Relaxed structures from a DFT study of the recoil ejection of Cl from the surface of Si0.5Ge0.5(100)-(2×1), with one H on each dimer atom, then modified (added HCl: 1.6 per nm²)

They can include metastable forms, forms that only their symmetry keeps from distorting, and reference structures, such as a clean host or a free molecule. Many lattices were held, and may come from another functional. Learned potentials proposed many of the starting structures, and made any amorphous part.

A slab (2 Cl, 28 Ge, 26 H and 28 Si atoms), relaxed in r2SCAN with the first 32 atoms held:
84
Lattice="11.0667 0 0 0 11.0667 0 0 0 25.1" pbc="T T F"
H 3.598 0.842 2.015
H 9.121 0.841 2.006
H 4.704 1.916 2.021
H 10.257 1.954 2.036
H 0.807 3.582 2.037
H 6.372 3.599 2.017
H 1.93 4.685 2.029
H 7.483 4.721 2.046
H 9.133 6.326 2.044
H 3.584 6.371 2
H 4.724 7.489 2.036
H 10.237 7.505 2.044
H 0.831 9.102 2.049
H 6.342 9.119 2.042
H 1.928 10.234 2.017
H 7.467 10.225 2.018
Ge 2.767 0 2.959
Ge 8.3 0 2.959
Si 0 2.767 2.959
Ge 5.533 2.767 2.959
Ge 2.767 5.533 2.959
Si 8.3 5.533 2.959
Si 0 8.3 2.959
Si 5.533 8.3 2.959
Si 1.383 1.383 4.343
Ge 6.917 1.383 4.343
Si 4.15 4.15 4.343
Ge 9.683 4.15 4.343
Si 1.383 6.917 4.343
Si 6.917 6.917 4.343
Ge 4.15 9.683 4.343
Ge 9.683 9.683 4.343
Si 2.728 2.791 5.673
Si 0.049 5.53 5.699
Ge 5.541 5.517 5.719
Ge 2.747 8.297 5.746
Si 8.274 8.293 5.679
Si 5.531 11.053 5.716
Ge 0.018 0.041 5.763
Ge 8.313 2.749 5.781
Ge 4.085 1.355 7.037
Ge 9.69 6.928 7.026
Si 1.367 4.13 7.085
Si 6.911 4.141 7.099
Si 1.429 9.734 7.109
Ge 6.908 9.66 7.117
Si 9.713 1.405 7.179
Ge 4.162 6.917 7.177
Ge 5.497 2.732 8.429
Si 8.278 5.542 8.357
Ge 0.03 8.372 8.433
Si 0.018 2.785 8.498
Ge 2.73 5.488 8.548
Si 2.765 11.057 8.511
Si 5.558 8.285 8.57
Ge 8.34 11.059 8.552
Si 1.363 1.369 9.832
Ge 9.645 4.231 9.835
Si 6.983 6.843 9.826
Ge 6.876 1.397 9.919
Ge 4.192 4.113 9.95
Ge 1.328 6.947 9.924
Si 4.173 9.699 9.853
Si 9.732 9.654 9.903
Ge 7.799 3.3 11.135
Si 6.088 5.058 11.089
Si 10.513 6.071 11.107
Ge 8.782 7.803 11.1
Si 10.942 0.137 11.175
Si 5.622 10.92 11.226
Ge 2.63 2.803 11.27
Ge 2.888 8.249 11.25
H 9.958 1.108 11.73
H 6.595 9.954 11.807
H 1.647 3.811 11.893
H 3.858 7.253 11.91
H 0.587 10.59 12.324
H 4.914 0.511 12.351
H 3.296 2.031 12.419
H 2.177 9.019 12.374
H 8.175 3 12.599
H 8.39 8.122 12.555
Cl 5.723 5.546 13.075
Cl 10.888 5.603 13.093
